Relaxed structures from a DFT study of a free-standing 0.75 nm diameter [010] nanowire of RhSi (Pnma); 10 atoms per repeat

They can include metastable forms, forms that only their symmetry keeps from distorting, and reference structures, such as a clean host or a free molecule. Many lattices were held, and may come from another functional.

A wire (5 Rh and 5 Si atoms), relaxed in PBEsol:
10
Lattice="3.0909 0 0 0 18.2 0 0 -9.1 15.7617" pbc="T F F"
Rh 0.773 6.79 5.308
Rh 0.773 3.876 5.917
Si 2.318 5.552 6.502
Si 0.773 7.6 7.389
Si 0.773 2.188 7.502
Rh 2.318 3.906 8.24
Rh 2.318 6.55 8.797
Rh 2.318 1.197 8.878
Si 0.773 4.927 9.856
Si 2.318 2.914 10.418

A wire (5 Rh and 5 Si atoms, net moment 0.4 μB), relaxed in r2SCAN:
10
Lattice="3.0909 0 0 0 18.2 0 0 -9.1 15.7617" pbc="T F F"
Rh 0.773 6.796 5.298
Rh 0.773 3.867 5.901
Si 2.318 5.557 6.488
Si 0.773 7.584 7.393
Si 0.773 2.187 7.493
Rh 2.318 3.908 8.248
Rh 2.318 6.556 8.802
Rh 2.318 1.204 8.873
Si 0.773 4.922 9.88
Si 2.318 2.919 10.432
